Relaxed point defects in Rb3Cs2Sr2Ta2O8F3 (P-1)

Each is one defect in a periodic cell, named by the atoms that it adds and removes. Nearby atoms may have rearranged, and its site needn't be the most stable one. Unless it was free, the lattice is the bulk crystal's, which may come from another functional.

Ba in place of one Rb atom (BaCs6F9O24Rb8Sr6Ta6, charge +1), relaxed in r2SCAN:
60
Lattice="-9.5822 -5.4779 -0.0117 0.0522 -11.046 -0.0305 -3.1986 -1.943 13.7646" pbc="T T T"
F -4.929 -13.62 -0.016
Rb -6.378 -11.093 -0.024
F -9.287 -10.999 -0.021
F -2.883 -10.966 0.076
F -1.849 -7.959 0.056
F -8.37 -7.758 0.216
Sr -9.563 -12.93 1.48
Sr -6.402 -7.387 1.587
Sr -3.25 -1.886 1.615
O -9.773 -15.208 2.319
Rb -6.373 -3.835 2.286
Rb -9.581 -9.307 2.37
Rb -3.202 -9.244 2.368
O -3.364 -4.046 2.647
O -6.616 -9.543 2.687
O -7.611 -12.379 2.833
O -4.515 -6.785 3.026
O -1.277 -1.372 2.982
O -1.512 -6.394 3.073
O -4.662 -11.792 3.158
O -7.899 -6.276 3.234
Ta -9.608 -5.591 3.549
Ta -6.381 -11.175 3.559
Ta -3.147 -5.645 3.585
O -9.837 -16.122 5.255
O -6.65 -10.981 5.365
Cs -6.266 -7.631 5.435
O -3.214 -5.334 5.393
Cs -9.449 -12.923 5.454
Cs -3.19 -2.099 5.532
Cs -9.382 -16.253 8.153
Cs -6.162 -11.031 8.239
O -9.697 -13.149 8.319
O -6.115 -7.393 8.301
Cs -3.243 -5.577 8.297
O -3.721 -13.096 8.441
Ta -9.519 -12.861 10.122
Ta -6.308 -7.328 10.123
Ta -3.126 -12.859 10.166
O -11.22 -17.235 10.295
O -7.95 -11.934 10.527
O -7.911 -6.538 10.667
O -10.959 -11.897 10.811
O -6.217 -9.035 10.87
O -4.926 -6.31 10.853
O -9.436 -14.487 11.028
O -2.787 -3.403 11.091
O -4.43 -12.086 11.273
Rb -9.472 -9.246 11.295
Rb -6.44 -14.781 11.379
Rb -3.19 -9.238 11.389
Sr -9.592 -16.657 12.074
Sr -6.43 -11.044 12.203
Sr -3.116 -5.542 12.245
F -11.548 -16.227 13.513
F -8.267 -10.451 13.65
F -4.845 -4.49 13.642
Ba -3.412 -13.067 13.701
F -9.386 -7.479 13.703
Rb -6.459 -7.41 13.703

Ba in place of one Rb atom (BaCs6F9O24Rb8Sr6Ta6, charge +1), relaxed in HSE06:
60
Lattice="-9.5822 -5.4779 -0.0117 0.0522 -11.046 -0.0305 -3.1986 -1.943 13.7646" pbc="T T T"
F -4.772 -8.295 -0.004
F -1.538 -8.318 -0.015
F -8 -14.227 0.236
F -5.088 -13.532 0.247
F -6.015 -5.372 0.215
Sr -9.56 -12.9 1.565
Sr -3.148 -12.875 1.558
Sr -6.344 -7.377 1.594
Rb -9.572 -9.207 2.125
Rb -3.153 -9.217 2.337
Ba -6.381 -3.686 2.306
O -1.686 -6.053 2.648
O -6.699 -9.525 2.668
O -1.16 -1.11 2.697
O -7.529 -12.419 2.919
O -7.818 -5.867 2.931
O -3.758 -3.857 2.919
O -9.862 -14.779 3.164
O -4.637 -11.683 3.163
O -4.572 -6.723 3.199
Ta -6.359 -11.11 3.576
Ta -9.536 -5.506 3.594
Ta -3.204 -5.524 3.581
O -6.645 -10.848 5.359
O -9.618 -5.883 5.377
O -2.803 -5.406 5.356
Cs -9.613 -12.574 5.493
Cs -6.677 -7.61 5.487
Cs -2.849 -1.978 5.487
Cs -9.497 -16.511 8.264
O -9.454 -13.142 8.289
Cs -6.406 -10.953 8.269
O -6.56 -7.596 8.318
Cs -3.143 -5.384 8.264
O -3.049 -2.074 8.318
Ta -9.547 -12.896 10.1
Ta -3.122 -12.916 10.102
Ta -6.389 -7.373 10.126
O -11.173 -12.166 10.629
O -4.759 -12.205 10.627
O -4.978 -6.248 10.571
O -11.356 -17.287 10.741
O -8.216 -11.742 10.696
O -7.938 -6.643 10.857
O -9.336 -14.515 10.994
O -6.09 -9.008 10.958
O -2.997 -3.516 10.972
Rb -3.153 -9.28 11.349
Rb -9.566 -9.227 11.427
Rb -6.371 -3.747 11.363
Sr -6.346 -11.121 12.133
Sr -3.198 -5.627 12.135
Sr -9.544 -16.598 12.202
F -12.481 -13.03 13.672
F -6.301 -13.023 13.69
Rb -9.501 -12.841 13.676
F -11.247 -9.993 13.732
Rb -6.31 -7.615 13.704
F -4.992 -4.958 13.716
Rb -3.323 -2.019 13.711

Ba in place of one Rb atom (BaCs6F9O24Rb8Sr6Ta6, atomic moments summing to 0.1 μB), relaxed in HSE06:
60
Lattice="-9.5822 -5.4779 -0.0117 0.0522 -11.046 -0.0305 -3.1986 -1.943 13.7646" pbc="T T T"
F -4.771 -8.3 -0.011
F -1.536 -8.335 -0.02
F -5.995 -5.367 0.234
F -8.004 -14.253 0.261
F -5.118 -13.512 0.282
Sr -9.557 -12.915 1.566
Sr -3.163 -12.87 1.55
Sr -6.334 -7.368 1.597
Rb -9.573 -9.203 2.155
Rb -3.15 -9.216 2.352
Ba -6.381 -3.686 2.422
O -6.685 -9.514 2.631
O -1.687 -6.067 2.606
O -1.177 -1.091 2.65
O -7.534 -12.372 2.869
O -7.857 -5.896 2.882
O -3.715 -3.873 2.867
O -4.63 -11.649 3.148
O -9.881 -14.785 3.164
O -4.548 -6.739 3.187
Ta -6.358 -11.088 3.563
Ta -9.554 -5.518 3.584
Ta -3.184 -5.53 3.568
O -6.675 -10.779 5.33
O -9.672 -5.959 5.348
O -2.713 -5.415 5.324
Cs -9.499 -12.621 5.512
Cs -6.679 -7.467 5.521
Cs -2.964 -2.026 5.507
Cs -9.413 -16.468 8.194
Cs -6.405 -11.051 8.199
Cs -3.234 -5.34 8.194
O -9.51 -13.137 8.315
O -2.979 -2.057 8.347
O -6.574 -7.659 8.352
Ta -9.567 -12.892 10.122
Ta -3.096 -12.905 10.123
Ta -6.391 -7.389 10.149
O -4.738 -12.187 10.63
O -4.974 -6.266 10.583
O -11.188 -12.162 10.661
O -8.228 -11.737 10.705
O -11.34 -17.281 10.786
O -7.934 -6.65 10.888
O -9.35 -14.508 11.023
O -6.086 -9.011 11.002
O -2.989 -3.506 10.998
Rb -3.153 -9.281 11.342
Rb -6.366 -3.744 11.284
Rb -9.567 -9.222 11.42
Sr -6.347 -11.13 12.127
Sr -3.207 -5.622 12.14
Sr -9.533 -16.593 12.237
F -12.493 -13.034 13.671
F -6.304 -13.036 13.662
Rb -9.515 -12.841 13.694
F -11.243 -10.001 13.734
Rb -6.308 -7.61 13.719
F -5.001 -4.954 13.707
Rb -3.317 -2.026 13.725
